Relaxed structures: Ag9In4 with Pt on 7 of 36 Ag sites and Sb on 3 of 16 In sites

The cell and atoms relaxed within their starting symmetry. The learned potential PET-MAD chose the sites of any additives.

The crystal (Ag29In13Pt7Sb3), relaxed in r2SCAN:
52
Lattice="9.9204 0.0124 0.0109 0.0125 9.9517 -0.0151 0.011 -0.015 9.8554" pbc="T T T"
Ag 9.921 6.484 0
Ag 6.478 9.92 0.029
Ag 3.471 0.107 0.07
In 3.188 3.252 0.239
In 6.729 6.735 0.246
Ag 1.006 1.033 1.041
Ag 8.937 8.923 1.046
Pt 5.049 4.897 1.461
Ag 8.179 1.763 1.667
Pt 1.825 8.112 1.708
Ag 4.824 8.417 1.811
Ag 5.163 1.627 1.892
Ag 8.398 4.848 1.932
Ag 1.429 5.069 1.891
In 2.88 0.272 3.119
Ag 3.307 3.355 3.205
Ag 6.583 6.635 3.206
In 9.679 7.103 3.232
In 7.02 9.645 3.172
In 0.287 2.894 3.28
In 3.571 6.326 3.303
Ag 9.918 0.022 3.603
In 6.204 3.772 3.644
Pt 7.94 1.943 4.603
Pt 1.981 8.051 4.644
Ag 4.96 8.428 4.829
Ag 4.946 1.438 4.857
Ag 1.503 4.968 4.902
Ag 8.499 5.033 4.923
Pt 2.004 1.86 5.224
Pt 7.975 8.032 5.233
In 3.69 3.666 6.295
In 6.259 6.288 6.346
Ag 0.07 9.886 6.301
In 9.67 2.91 6.539
Ag 3.369 6.542 6.533
Sb 7.059 0.288 6.577
Ag 6.564 3.439 6.588
In 0.316 6.992 6.576
Sb 2.966 9.642 6.613
Ag 8.47 5.114 7.937
Ag 1.584 4.815 7.981
Ag 4.869 1.649 8.114
Ag 1.745 1.806 8.191
Ag 8.211 8.131 8.199
Ag 5.044 8.213 8.214
Pt 4.858 5.039 8.384
Ag 8.915 1.001 8.791
Ag 1.148 8.841 8.838
Sb 6.711 3.39 9.623
In 3.148 6.621 9.776
Ag 9.929 3.466 9.859
